Relaxed point defects in Cu2LiSbS4 (I-42m)

Each is one defect in a periodic cell, named by the atoms that it adds and removes. Nearby atoms may have rearranged, and its site needn't be the most stable one. Unless it was free, the lattice is the bulk crystal's, which may come from another functional.

Cu in place of one Sb atom (Cu13Li6S24Sb5, charge -4), loosely relaxed in r2SCAN:
48
Lattice="2.7452 -8.2357 -5.3318 2.7452 8.2357 -5.3318 8.2357 -2.7452 5.3318" pbc="T T T"
Li 5.477 0.008 -10.611
Cu 5.504 -2.709 -7.87
Cu 5.562 2.691 -7.934
S 6.905 -4.167 -6.807
S 4.201 -1.308 -6.71
S 9.585 -1.337 -6.746
S 6.817 1.341 -6.677
S 4.125 4.12 -6.748
Li 2.803 -2.622 -5.385
Cu 5.54 -0.056 -5.371
Sb 5.453 -5.438 -5.313
Li 8.141 -2.683 -5.296
Li 2.82 2.649 -5.273
Li 8.144 2.66 -5.307
Sb 5.46 5.537 -5.313
S 6.76 -1.345 -3.957
S 4.218 1.226 -4.027
S 6.894 -6.885 -3.94
S 4.03 -4.054 -3.877
S 9.637 -4.061 -3.899
S 6.816 4.151 -3.866
S 12.363 -1.325 -3.829
S 9.601 1.35 -3.849
S 4.124 6.9 -3.811
Cu 5.401 2.631 -2.787
Cu 8.251 -5.475 -2.721
Cu 5.584 -2.777 -2.718
Cu 8.149 -0.143 -2.681
Cu 2.832 0.042 -2.73
Cu 8.203 5.524 -2.65
Cu 5.467 -8.136 -2.604
Cu 11.113 -2.779 -2.627
Cu 10.987 2.75 -2.635
S 6.845 1.346 -1.588
S 9.636 -6.814 -1.452
S 4.104 -1.433 -1.509
S 9.651 -1.408 -1.479
S 6.813 -4.215 -1.419
S 1.384 1.333 -1.447
S 9.579 4.12 -1.395
Li 5.465 0.006 -0.114
Sb 8.249 -8.199 0.01
Sb 8.195 -2.729 -0.036
Sb 8.186 2.679 0.013
S 9.567 -4.096 1.431
S 6.79 -1.298 1.448
S 9.665 1.394 1.469
Cu 8.26 -0.004 2.659

Cu in place of one Sb atom (Cu13Li6S24Sb5, charge -2, atomic moments summing to 1.7 μB), relaxed in r2SCAN:
48
Lattice="2.7452 -8.2357 -5.3318 2.7452 8.2357 -5.3318 8.2357 -2.7452 5.3318" pbc="T T T"
Li 5.484 -0.011 -10.587
Cu 5.43 -2.709 -7.932
Cu 8.145 0.087 -7.926
Cu 5.585 2.684 -7.905
S 6.847 -4.158 -6.787
S 9.619 -1.323 -6.791
S 4.161 4.133 -6.774
S 4.162 -1.337 -6.711
S 6.796 1.307 -6.628
Li 2.796 -2.68 -5.365
Cu 5.439 -0.048 -5.377
Sb 5.486 -5.482 -5.336
Li 8.161 -2.66 -5.304
Sb 10.999 -0.01 -5.318
Li 2.827 2.671 -5.308
Li 8.171 2.685 -5.328
S 6.76 -1.271 -3.992
S 4.22 1.286 -4.004
S 6.839 -6.867 -3.911
S 4.133 -4.152 -3.881
S 9.618 -4.095 -3.899
S 9.639 1.343 -3.879
S 6.828 4.139 -3.874
S 12.352 -1.337 -3.822
S 4.131 6.845 -3.808
Cu 8.232 -5.477 -2.687
Cu 5.577 -2.7 -2.747
Cu 8.165 -0.094 -2.734
Cu 2.834 0.08 -2.726
Cu 5.419 2.661 -2.73
Cu 8.216 5.495 -2.65
Cu 11.052 -2.778 -2.599
Cu 10.995 2.738 -2.644
S 4.106 -1.414 -1.518
S 6.885 1.376 -1.537
S 9.597 -6.864 -1.441
S 6.851 -4.11 -1.44
S 9.59 -1.399 -1.45
S 1.389 1.365 -1.432
S 9.59 4.099 -1.404
Li 5.488 -0.002 -0.084
Sb 8.234 -2.754 -0.018
Sb 2.747 -2.711 0.013
Sb 8.197 2.717 0.008
S 6.869 -1.382 1.42
S 9.619 1.375 1.419
S 9.58 -4.075 1.457
Cu 8.242 0.009 2.663

Cu in place of one Sb atom (Cu13Li6S24Sb5, charge -3, atomic moments summing to 0.9 μB), relaxed in r2SCAN:
48
Lattice="2.7452 -8.2357 -5.3318 2.7452 8.2357 -5.3318 8.2357 -2.7452 5.3318" pbc="T T T"
Li 5.483 -0.009 -10.585
Cu 8.165 0.096 -7.951
Cu 5.444 -2.704 -7.919
Cu 5.577 2.702 -7.939
S 6.871 -4.145 -6.797
S 9.598 -1.317 -6.793
S 4.145 4.123 -6.785
S 4.181 -1.318 -6.703
S 6.795 1.33 -6.682
Sb 5.486 -5.459 -5.353
Li 2.809 -2.636 -5.367
Cu 5.508 -0.037 -5.362
Li 8.149 -2.643 -5.287
Li 2.846 2.644 -5.308
Li 8.143 2.648 -5.31
Sb 5.48 5.507 -5.319
S 6.732 -1.312 -3.954
S 4.225 1.252 -4.001
S 6.853 -6.847 -3.944
S 4.127 -4.127 -3.913
S 9.625 -4.057 -3.897
S 9.618 1.324 -3.862
S 6.824 4.126 -3.867
S 12.366 -1.329 -3.823
S 4.137 6.857 -3.816
Cu 8.23 -5.452 -2.706
Cu 5.58 -2.751 -2.706
Cu 8.136 -0.132 -2.701
Cu 2.832 0.078 -2.713
Cu 5.409 2.639 -2.729
Cu 11.096 -2.771 -2.614
Cu 10.972 2.737 -2.645
Cu 8.205 5.507 -2.649
S 9.616 -6.817 -1.456
S 4.098 -1.436 -1.514
S 9.61 -1.412 -1.458
S 6.875 1.356 -1.549
S 6.83 -4.164 -1.394
S 1.383 1.369 -1.429
S 9.579 4.104 -1.393
Li 5.48 -0.012 -0.096
Sb 8.257 -8.228 0.003
Sb 8.229 -2.75 -0.024
Sb 8.185 2.704 0.021
S 6.859 -1.37 1.433
S 9.653 1.377 1.423
S 9.563 -4.073 1.467
Cu 8.243 0.025 2.658

Cu in place of one Sb atom (Cu13Li6S24Sb5, charge -5, atomic moments summing to 0.9 μB), relaxed in r2SCAN:
48
Lattice="2.7452 -8.2357 -5.3318 2.7452 8.2357 -5.3318 8.2357 -2.7452 5.3318" pbc="T T T"
Li 5.511 0.016 -10.619
Cu 5.459 -2.723 -7.885
S 6.822 -4.176 -6.714
S 9.558 -1.379 -6.661
S 4.23 -1.259 -6.733
S 6.837 1.361 -6.714
S 4.127 4.098 -6.69
Li 2.837 -2.644 -5.509
Cu 5.533 0.012 -5.367
Li 8.187 2.691 -5.361
Li 2.803 2.623 -5.266
Sb 5.425 -5.553 -5.183
Li 8.105 -2.717 -5.214
S 4.218 1.253 -3.984
S 7.076 -7.081 -3.926
S 9.649 -4.065 -3.863
S 3.94 -3.955 -3.93
S 6.725 -1.292 -3.949
S 9.628 1.331 -3.853
S 6.825 4.13 -3.854
S 12.363 -1.335 -3.821
S 4.134 6.859 -3.801
Cu 2.781 0.028 -2.77
Cu 8.245 -5.511 -2.736
Cu 5.532 -2.744 -2.742
Cu 8.152 -0.135 -2.694
Cu 5.359 2.666 -2.69
Cu 5.489 -8.159 -2.618
Cu 2.833 -5.496 -2.633
Cu 11.063 -2.741 -2.577
S 6.903 1.401 -1.615
S 9.643 -6.821 -1.451
S 6.852 -4.172 -1.467
S 4.091 -1.429 -1.52
S 1.323 1.331 -1.504
S 9.587 -1.413 -1.412
S 9.636 4.159 -1.45
Li 5.5 0.014 -0.256
Sb 8.277 -8.216 0.004
Sb 2.75 -2.707 0.026
Sb 8.217 2.744 -0.009
Sb 8.187 -2.777 0.116
S 9.732 -4.28 1.407
S 6.632 -1.16 1.41
S 9.652 1.397 1.447
Cu 8.213 0.012 2.605
Cu 8.283 -5.504 2.688
Cu 5.451 -2.667 2.686

Cu in place of one Sb atom (Cu13Li6S24Sb5, charge -1, atomic moments summing to 0.8 μB), relaxed in r2SCAN:
48
Lattice="2.7452 -8.2357 -5.3318 2.7452 8.2357 -5.3318 8.2357 -2.7452 5.3318" pbc="T T T"
Li 5.49 -0.005 -10.603
Cu 5.43 -2.716 -7.945
Cu 8.14 0.095 -7.938
Cu 5.597 2.696 -7.927
S 6.844 -4.152 -6.789
S 9.602 -1.316 -6.784
S 4.162 4.117 -6.783
S 4.184 -1.322 -6.73
S 6.77 1.295 -6.643
Li 2.8 -2.674 -5.381
Cu 5.44 -0.054 -5.371
Sb 5.486 -5.49 -5.34
Li 8.151 -2.651 -5.302
Sb 10.99 -0.003 -5.319
Li 2.841 2.65 -5.318
Li 8.156 2.678 -5.334
Sb 5.481 5.503 -5.317
S 6.734 -1.246 -3.96
S 4.257 1.265 -3.979
S 6.838 -6.865 -3.908
S 4.143 -4.143 -3.896
S 9.619 -4.105 -3.9
S 9.632 1.342 -3.877
S 6.824 4.138 -3.87
S 12.348 -1.332 -3.838
S 4.13 6.842 -3.82
Cu 8.231 -5.474 -2.685
Cu 5.58 -2.689 -2.726
Cu 8.155 -0.092 -2.713
Cu 2.855 0.085 -2.711
Cu 5.418 2.658 -2.705
Cu 11.053 -2.781 -2.605
Cu 11.003 2.733 -2.649
Cu 8.205 5.502 -2.644
S 4.096 -1.428 -1.5
S 9.59 -1.408 -1.456
S 1.396 1.365 -1.455
S 6.9 1.394 -1.504
S 9.588 -6.867 -1.444
S 6.848 -4.114 -1.442
S 9.598 4.106 -1.42
Li 5.49 -0.005 -0.073
Sb 8.228 -2.755 -0.011
Sb 8.225 2.737 0.01
S 9.585 -4.074 1.449
S 6.867 -1.385 1.425
S 9.615 1.366 1.417
Cu 8.234 0.01 2.671

Sb in place of one S atom (Cu12Li6S23Sb7, charge -1), loosely relaxed in r2SCAN:
48
Lattice="2.7452 -8.2357 -5.3318 2.7452 8.2357 -5.3318 8.2357 -2.7452 5.3318" pbc="T T T"
Li 5.494 0.004 -10.607
Cu 5.485 -2.669 -7.974
S 9.648 -1.481 -6.863
Sb 7.06 1.562 -6.879
S 6.826 -4.141 -6.806
S 3.984 4.131 -6.823
S 4.06 -1.409 -6.69
Sb 5.475 -5.476 -5.363
Li 8.204 -2.736 -5.355
Sb 10.946 -0.095 -5.363
Sb 5.5 0 -5.332
Li 2.758 2.713 -5.298
Sb 5.363 5.438 -5.311
S 6.962 -6.798 -4.01
S 4.138 -4.046 -3.962
S 9.656 -4.085 -3.899
S 6.797 -1.434 -3.857
S 12.417 -1.319 -3.858
S 9.608 1.276 -3.872
S 4.061 1.274 -3.844
S 6.769 4.108 -3.85
S 4.16 6.946 -3.82
Cu 5.722 -8.289 -2.806
Cu 2.649 -5.295 -2.765
Cu 8.265 -5.455 -2.678
Cu 11.07 -2.727 -2.668
Cu 8.184 -0.063 -2.677
Cu 5.44 2.666 -2.666
Cu 10.885 2.763 -2.72
Cu 5.474 -2.788 -2.594
Cu 2.679 -0.078 -2.614
S 9.554 -6.916 -1.462
S 9.639 -1.381 -1.467
S 6.886 1.369 -1.463
S 6.897 -4.123 -1.403
S 4.045 -1.468 -1.401
S 1.351 1.374 -1.434
S 9.598 4.114 -1.408
Li 5.494 -0.065 -0.072
Li 10.883 -5.522 -0.021
Sb 8.29 -2.726 -0.036
Sb 8.222 2.74 -0.002
Li 5.739 -5.243 0.32
S 9.555 -4.131 1.442
S 6.899 -1.392 1.401
S 9.611 1.423 1.45
Cu 5.541 -2.81 2.569
Cu 8.249 0.009 2.641

Sb in place of one Li atom (Cu12Li5S24Sb7, charge +2), loosely relaxed in r2SCAN:
48
Lattice="2.7452 -8.2357 -5.3318 2.7452 8.2357 -5.3318 8.2357 -2.7452 5.3318" pbc="T T T"
Cu 5.424 -2.792 -7.928
S 6.886 -4.133 -6.773
S 4.124 -1.351 -6.77
S 9.633 -1.366 -6.771
S 6.842 1.35 -6.787
S 4.125 4.134 -6.761
Sb 2.759 -8.212 -5.316
Sb 5.563 -5.427 -5.29
Li 2.756 -2.736 -5.326
Li 8.24 -2.732 -5.318
Sb 5.505 -0.008 -5.335
Li 2.74 2.728 -5.323
S 6.857 -6.857 -3.882
S 4.136 -4.122 -3.886
S 9.599 -4.127 -3.871
S 6.854 -1.36 -3.898
S 4.16 1.363 -3.921
S 9.578 1.383 -3.869
S 6.865 4.095 -3.881
S 12.172 -1.223 -3.743
S 4.245 6.683 -3.735
Cu 5.512 -8.224 -2.651
Cu 5.52 -2.744 -2.678
Cu 2.799 -0.054 -2.735
Cu 8.203 -0.003 -2.663
Cu 5.505 2.727 -2.669
Cu 2.763 -5.464 -2.649
Cu 8.217 -5.486 -2.648
Cu 10.928 -2.78 -2.61
S 1.529 1.505 -1.641
S 9.503 3.997 -1.572
S 4.126 -1.394 -1.467
S 6.849 1.361 -1.458
S 9.601 -6.862 -1.444
S 6.866 -4.109 -1.438
S 9.566 -1.376 -1.421
Sb 8.151 -8.136 -0.042
Li 5.483 -5.497 -0.016
Sb 2.834 -2.813 -0.044
Sb 8.223 -2.749 -0.013
Li 5.481 -0.013 0.002
Sb 8.144 2.678 0.047
S 9.595 -4.1 1.421
S 6.875 -1.39 1.427
S 9.59 1.388 1.434
Cu 8.293 -5.509 2.627
Cu 5.462 -2.713 2.623
Cu 8.183 0.024 2.633

Sb in place of one Cu atom (Cu11Li6S24Sb7, charge +2), loosely relaxed in r2SCAN:
48
Lattice="2.7452 -8.2357 -5.3318 2.7452 8.2357 -5.3318 8.2357 -2.7452 5.3318" pbc="T T T"
Cu 5.488 -2.767 -8.006
S 4.183 -1.315 -6.852
S 6.897 -4.115 -6.832
S 9.591 -1.415 -6.843
S 4.043 4.229 -6.709
S 7.113 1.133 -6.454
Sb 5.548 -5.471 -5.438
Li 8.24 -2.756 -5.329
Sb 5.481 -0.13 -5.205
Li 2.707 2.695 -5.247
Li 8.326 2.789 -5.134
S 4.277 -3.827 -4.098
S 12.119 -1.519 -4.065
S 6.773 -6.804 -3.871
S 9.58 -4.163 -3.896
S 4.171 1.35 -3.869
S 6.826 4.149 -3.86
S 4.057 6.87 -3.932
S 6.913 -1.415 -3.798
S 9.659 1.312 -3.801
Cu 5.491 -8.3 -2.745
Sb 2.86 -5.55 -2.719
Cu 8.209 -5.504 -2.663
Cu 2.727 0.023 -2.676
Cu 5.531 2.722 -2.659
Cu 10.879 -2.812 -2.613
Cu 8.232 -0.007 -2.608
Cu 5.55 -2.725 -2.535
S 9.571 -6.916 -1.485
S 1.376 1.419 -1.475
S 9.575 4.085 -1.47
S 6.873 -4.162 -1.378
S 4.105 -1.352 -1.447
S 9.593 -1.394 -1.397
S 6.873 1.376 -1.421
Li 10.891 -5.377 -0.173
Sb 8.106 -8.196 -0.112
Sb 8.214 -2.737 0.012
Li 5.473 0.043 0.038
Sb 8.227 2.747 0.001
Sb 2.8 -2.655 0.065
S 9.607 -4.086 1.418
S 6.86 -1.377 1.43
S 9.583 1.398 1.444
Cu 8.227 -5.44 2.62
Cu 5.513 -2.759 2.64
Cu 8.236 -0.002 2.626
Li 8.235 -2.769 5.213

One interstitial Li atom (Cu24Li13S48Sb12, charge +1), relaxed in r2SCAN:
97
Lattice="-8.2357 -8.2357 -5.3318 8.2357 -8.2357 -5.3318 5.4905 -5.4905 10.6636" pbc="T T T"
S -1.387 -15.057 -9.222
Cu -0.004 -13.7 -7.994
S 1.342 -15.117 -6.787
S -1.351 -12.314 -6.765
S 4.173 -12.284 -6.732
Li -2.725 -13.714 -5.329
Li 2.634 -13.717 -5.337
Li 5.492 -13.709 -5.335
Sb -5.469 -10.971 -5.338
Sb -0.004 -10.954 -5.326
Sb 5.491 -10.775 -5.332
S 1.37 -17.817 -3.899
S -1.349 -15.11 -3.893
S 4.172 -15.133 -3.934
S 1.351 -12.308 -3.878
S 6.81 -12.292 -3.932
S -1.366 -9.602 -3.881
S -4.135 -6.846 -3.874
S 1.355 -6.821 -3.875
S 4.088 -9.543 -3.843
Cu 2.745 -16.459 -2.665
Cu 0.004 -13.721 -2.669
Cu -2.742 -11.001 -2.691
Cu 8.236 -10.974 -2.657
Cu -5.509 -8.242 -2.677
Cu 0.002 -8.213 -2.664
Cu -2.744 -5.466 -2.71
Cu 2.752 -5.466 -2.668
Cu 5.493 -13.708 -2.621
Cu 2.724 -10.944 -2.648
Cu 5.49 -8.185 -2.64
S -4.137 -9.638 -1.491
S 4.113 -17.848 -1.444
S 1.395 -15.069 -1.447
S 6.883 -15.081 -1.442
S -1.379 -12.361 -1.447
S 4.091 -12.346 -1.446
S 1.376 -9.561 -1.421
S 6.864 -9.585 -1.446
S -1.426 -6.896 -1.394
S 4.097 -6.839 -1.422
S 1.399 -4.073 -1.45
Li 5.509 -21.923 0.015
Sb 2.744 -19.196 -0.004
Li 0.008 -16.457 -0.006
Li 5.496 -16.465 0.004
Sb -2.738 -13.712 -0.008
Sb 2.757 -13.726 -0.001
Sb 8.231 -13.72 0.006
Li 0.028 -11.004 -0.003
Li 5.492 -10.977 0
Li 10.954 -10.995 -0.011
Sb -2.741 -8.41 0.002
Sb 2.765 -8.225 0.01
Sb 8.23 -8.238 -0.004
Li 0.117 -5.483 0.009
S 1.393 -17.839 1.441
S 6.885 -17.847 1.449
S -1.369 -15.059 1.439
S 4.12 -15.072 1.445
S 9.602 -15.072 1.443
S 1.412 -12.363 1.441
S 6.883 -12.353 1.444
S -4.088 -12.333 1.421
S 4.12 -9.592 1.447
S 4.101 -4.119 1.433
S 1.38 -1.396 1.431
S -1.335 -9.642 1.492
S 1.403 -6.886 1.46
Cu 10.982 -13.677 2.636
Cu 2.755 -16.457 2.663
Cu 8.231 -16.454 2.668
Cu 0.021 -13.713 2.664
Cu 5.501 -13.712 2.671
Cu -2.733 -10.997 2.699
Cu 2.764 -10.976 2.67
Cu 8.241 -10.959 2.663
Cu 0.019 -8.24 2.689
Cu 5.497 -8.223 2.668
Cu 2.752 -5.484 2.677
S 1.373 -15.099 3.889
S 6.857 -15.098 3.903
S -1.331 -12.344 3.908
S 4.142 -12.332 3.899
S 9.626 -12.318 3.888
S 1.377 -9.626 3.899
S 6.851 -9.61 3.893
S 4.142 -6.838 3.893
S 1.344 -4.141 3.884
Li 2.747 -13.709 5.334
Li 8.212 -13.672 5.331
Sb 0.007 -10.968 5.341
Sb 5.496 -10.966 5.329
Li 2.753 -8.219 5.331
S 4.143 -9.597 6.777
Cu 5.511 -8.204 7.986
S 4.145 -6.799 9.172

One Cu vacancy (Cu23Li12S48Sb12, charge -1), relaxed in r2SCAN:
95
Lattice="-8.2357 -8.2357 -5.3318 8.2357 -8.2357 -5.3318 5.4905 -5.4905 10.6636" pbc="T T T"
Li -0.029 -16.424 -10.616
S -1.398 -15.024 -9.194
S 1.294 -15.117 -6.805
S -1.305 -12.333 -6.803
S 4.126 -12.326 -6.784
Sb 0.029 -16.465 -5.364
Li 2.7 -13.757 -5.382
Li -2.704 -13.697 -5.377
Sb -0.031 -10.993 -5.367
Sb -5.492 -10.976 -5.324
Sb 5.488 -10.985 -5.338
Li 2.745 -8.236 -5.324
S 4.119 -15.113 -3.897
S 1.351 -12.33 -3.915
S 6.847 -12.341 -3.889
S -6.839 -9.616 -3.879
S -1.35 -9.611 -3.899
S 4.135 -9.631 -3.888
S -4.13 -6.855 -3.905
S 1.359 -6.84 -3.881
Cu 2.732 -16.48 -2.667
Cu -0.002 -13.724 -2.691
Cu 5.483 -13.732 -2.666
Cu -2.739 -10.977 -2.678
Cu 2.73 -10.983 -2.677
Cu 8.23 -10.97 -2.666
Cu 0 -8.231 -2.661
Cu 5.515 -8.228 -2.702
Cu -2.755 -5.489 -2.667
Cu 2.754 -5.483 -2.661
Cu -5.502 -8.205 -2.626
S 1.379 -15.077 -1.452
S 4.106 -6.889 -1.451
S 4.081 -17.858 -1.422
S 6.866 -15.09 -1.433
S -1.387 -12.372 -1.449
S 4.092 -12.367 -1.447
S -4.096 -9.595 -1.445
S 1.386 -9.592 -1.441
S 6.867 -9.598 -1.428
S -1.393 -6.876 -1.434
S 1.388 -4.101 -1.432
Li -0.003 -16.465 -0.006
Li 5.512 -16.515 0.046
Sb -2.746 -13.719 0.002
Sb 2.742 -13.735 -0.003
Sb 8.234 -13.732 -0.003
Li -0.005 -10.979 0.001
Li 5.485 -10.986 -0.004
Sb -2.751 -8.238 0.002
Sb 2.747 -8.233 -0.004
Li 0 -5.492 0.006
S 1.379 -17.846 1.424
S -1.385 -15.077 1.446
S 9.598 -15.075 1.446
S 1.389 -12.366 1.439
S 6.874 -12.373 1.434
S 4.102 -9.596 1.439
S 9.586 -9.607 1.436
S 1.385 -6.883 1.448
S 6.884 -6.889 1.416
S 4.109 -4.109 1.434
S 6.883 -17.909 1.467
S 4.088 -15.092 1.451
S -4.1 -12.363 1.45
S -1.398 -9.595 1.451
Cu 8.212 -16.48 2.629
Cu 2.747 -16.496 2.706
Cu -0.004 -13.71 2.675
Cu 5.489 -13.737 2.664
Cu 10.979 -13.716 2.68
Cu -2.752 -10.976 2.695
Cu 2.746 -10.982 2.668
Cu 8.228 -10.982 2.664
Cu -0.006 -8.24 2.677
Cu 5.498 -8.233 2.651
Cu 2.749 -5.491 2.665
S 1.346 -15.113 3.889
S 6.854 -15.108 3.906
S -1.349 -12.327 3.914
S 4.141 -12.338 3.886
S 9.609 -12.333 3.9
S 1.364 -9.627 3.896
S 6.844 -9.622 3.885
S 4.142 -6.848 3.889
S 1.35 -4.136 3.884
Li 2.744 -13.725 5.326
Sb 5.491 -10.979 5.332
Li 2.746 -8.232 5.331
Li 2.745 -2.748 5.33
Sb 10.988 -11.007 5.359
Sb -0.013 -10.949 5.362
S 4.133 -9.621 6.778
Cu 5.491 -8.23 8.007
S 4.107 -6.871 9.234

One Li vacancy (Cu24Li11S48Sb12, charge -1), relaxed in r2SCAN:
95
Lattice="-8.2357 -8.2357 -5.3318 8.2357 -8.2357 -5.3318 5.4905 -5.4905 10.6636" pbc="T T T"
S -1.338 -15.131 -9.286
Cu -0.022 -13.75 -8.038
S 1.355 -15.114 -6.779
S -1.347 -12.35 -6.791
S 4.126 -12.342 -6.764
Sb 5.518 -10.955 -5.367
Li 2.745 -13.733 -5.332
Sb -0.007 -10.987 -5.339
Li -2.756 -8.238 -5.33
Li 2.751 -8.235 -5.33
S 4.136 -15.123 -3.891
S 1.356 -12.339 -3.889
S 6.844 -12.331 -3.901
S -1.359 -9.626 -3.886
S 4.145 -9.627 -3.903
S -4.143 -6.844 -3.9
S 1.36 -6.843 -3.885
Cu 2.747 -16.479 -2.657
Cu -0.002 -13.728 -2.662
Cu 5.493 -13.721 -2.675
Cu -2.757 -10.983 -2.664
Cu 2.753 -10.977 -2.678
Cu 8.258 -10.954 -2.705
Cu -5.521 -8.263 -2.701
Cu 0 -8.236 -2.661
Cu 5.523 -8.213 -2.705
Cu -2.759 -5.485 -2.671
Cu 2.749 -5.479 -2.657
S -4.118 -9.585 -1.452
S 4.11 -6.892 -1.461
S 4.096 -17.869 -1.431
S 1.391 -15.082 -1.437
S 6.878 -15.079 -1.442
S -1.393 -12.37 -1.435
S 4.101 -12.37 -1.447
S 1.392 -9.596 -1.438
S 6.879 -9.595 -1.449
S -1.397 -6.877 -1.444
S 1.393 -4.094 -1.426
Sb 2.776 -19.243 0.034
Li 5.49 -16.478 -0.002
Sb 2.743 -13.721 0.007
Sb 8.247 -13.729 0
Li 0 -10.984 0.009
Li 5.496 -10.981 -0.007
Sb -2.743 -8.25 -0.002
Sb 2.75 -8.231 -0.004
Sb 8.237 -8.241 -0.013
Li -0.003 -5.486 -0.002
Li 5.49 -5.493 -0.016
Sb 2.716 -2.719 0.032
S 1.386 -17.856 1.435
S 6.885 -17.866 1.428
S 4.099 -15.089 1.447
S 6.884 -12.368 1.44
S 4.101 -9.599 1.44
S 9.594 -9.595 1.444
S 1.387 -6.878 1.444
S 6.878 -6.879 1.434
S 4.107 -4.111 1.429
S 1.34 -1.343 1.377
S 9.606 -15.073 1.464
S 1.374 -12.379 1.459
S -1.394 -9.609 1.46
Cu 2.736 -16.476 2.677
Cu 8.24 -16.478 2.662
Cu -0.035 -13.703 2.709
Cu 5.491 -13.725 2.666
Cu 11.006 -13.744 2.708
Cu -2.72 -11.009 2.705
Cu 2.736 -10.981 2.672
Cu 8.243 -10.982 2.679
Cu -0.002 -8.24 2.67
Cu 5.486 -8.233 2.666
Cu 2.745 -5.484 2.669
S 1.345 -15.121 3.903
S 6.848 -15.119 3.891
S 4.132 -12.338 3.893
S 9.634 -12.331 3.907
S 1.361 -9.616 3.908
S 6.842 -9.624 3.893
S 4.131 -6.846 3.9
S 1.347 -4.122 3.879
S -1.41 -12.387 3.958
Sb -0.029 -11.011 5.299
Sb 5.484 -10.976 5.341
Li 8.233 -8.234 5.336
Sb 5.491 -5.493 5.346
Li 2.747 -2.75 5.332
Li 2.746 -8.234 5.351
S 4.141 -9.613 6.795
S 6.848 -6.853 6.785
S 4.134 -4.133 6.78
Cu 5.465 -8.208 8.044
S 4.148 -6.829 9.289
